Relaxed structures: Nb4Ni

In Nb4Ni, every Nb atom was replaced by V, Zr, Mo or Ta. Each began in the structure of Nb4Ni, and the atoms and the lattice relaxed within its symmetry.

Nb4Ni (Fmmm), relaxed in PBEsol (VASP):
{"group": "Fmmm", "cell": {"a": 3.377, "b": 4.292, "c": 22.122}, "sites": [["Nb", "8i", 0, 0, 0.1953], ["Nb", "8i", 0, 0, 0.4125], ["Ni", "4a", 0, 0, 0]]}

Nb4Ni (Fmmm), relaxed in SOGGA (VASP):
{"group": "Fmmm", "cell": {"a": 3.369, "b": 4.286, "c": 22.05}, "sites": [["Nb", "8i", 0, 0, 0.1953], ["Nb", "8i", 0, 0, 0.4124], ["Ni", "4a", 0, 0, 0]]}

V4Ni (Fmmm), relaxed in PBEsol (VASP):
{"group": "Fmmm", "cell": {"a": 3.053, "b": 3.952, "c": 20.472}, "sites": [["Ni", "4a", 0, 0, 0], ["V", "8i", 0, 0, 0.1971], ["V", "8i", 0, 0, 0.4058]]}

V4Ni (Fmmm), relaxed in SOGGA (VASP):
{"group": "Fmmm", "cell": {"a": 3.049, "b": 3.955, "c": 20.395}, "sites": [["Ni", "4a", 0, 0, 0], ["V", "8i", 0, 0, 0.1971], ["V", "8i", 0, 0, 0.4058]]}

Zr4Ni (I4/mmm), relaxed in PBEsol (VASP):
{"group": "I4/mmm", "cell": {"a": 3.185, "c": 19.31}, "sites": [["Ni", "2a", 0, 0, 0], ["Zr", "4e", 0, 0, 0.1934], ["Zr", "4e", 0, 0, 0.4183]]}

Zr4Ni (I4/mmm), relaxed in SOGGA (VASP):
{"group": "I4/mmm", "cell": {"a": 3.18, "c": 19.267}, "sites": [["Ni", "2a", 0, 0, 0], ["Zr", "4e", 0, 0, 0.1934], ["Zr", "4e", 0, 0, 0.4183]]}

Mo4Ni (Fmmm), relaxed in PBEsol (VASP):
{"group": "Fmmm", "cell": {"a": 3.184, "b": 4.254, "c": 21.244}, "sites": [["Mo", "8i", 0, 0, 0.197], ["Mo", "8i", 0, 0, 0.4079], ["Ni", "4a", 0, 0, 0]]}

Mo4Ni (Fmmm), relaxed in SOGGA (VASP):
{"group": "Fmmm", "cell": {"a": 3.176, "b": 4.244, "c": 21.191}, "sites": [["Mo", "8i", 0, 0, 0.1971], ["Mo", "8i", 0, 0, 0.4079], ["Ni", "4a", 0, 0, 0]]}

Ta4Ni (Fmmm), relaxed in PBEsol (VASP):
{"group": "Fmmm", "cell": {"a": 3.44, "b": 4.384, "c": 21.526}, "sites": [["Ni", "4a", 0, 0, 0], ["Ta", "8i", 0, 0, 0.1952], ["Ta", "8i", 0, 0, 0.4119]]}

Ta4Ni (Fmmm), relaxed in SOGGA (VASP):
{"group": "Fmmm", "cell": {"a": 3.438, "b": 4.38, "c": 21.453}, "sites": [["Ni", "4a", 0, 0, 0], ["Ta", "8i", 0, 0, 0.1952], ["Ta", "8i", 0, 0, 0.4119]]}

Zr4Ni (Fmmm), held on the lattice of Nb4Ni, relaxed in r2SCAN (VASP):
{"group": "Fmmm", "cell": {"a": 3.418, "b": 4.313, "c": 22.308}, "sites": [["Ni", "4a", 0, 0, 0], ["Zr", "8i", 0, 0, 0.1942], ["Zr", "8i", 0, 0, 0.4161]]}

Zr4Ni (Fmmm), held on the lattice of Nb4Ni, relaxed in PBEsol (VASP):
{"group": "Fmmm", "cell": {"a": 3.377, "b": 4.293, "c": 22.123}, "sites": [["Ni", "4a", 0, 0, 0], ["Zr", "8i", 0, 0, 0.1948], ["Zr", "8i", 0, 0, 0.4153]]}

Zr4Ni (Fmmm), held on the lattice of Nb4Ni, relaxed in SOGGA (VASP):
{"group": "Fmmm", "cell": {"a": 3.369, "b": 4.286, "c": 22.05}, "sites": [["Ni", "4a", 0, 0, 0], ["Zr", "8i", 0, 0, 0.1948], ["Zr", "8i", 0, 0, 0.4153]]}
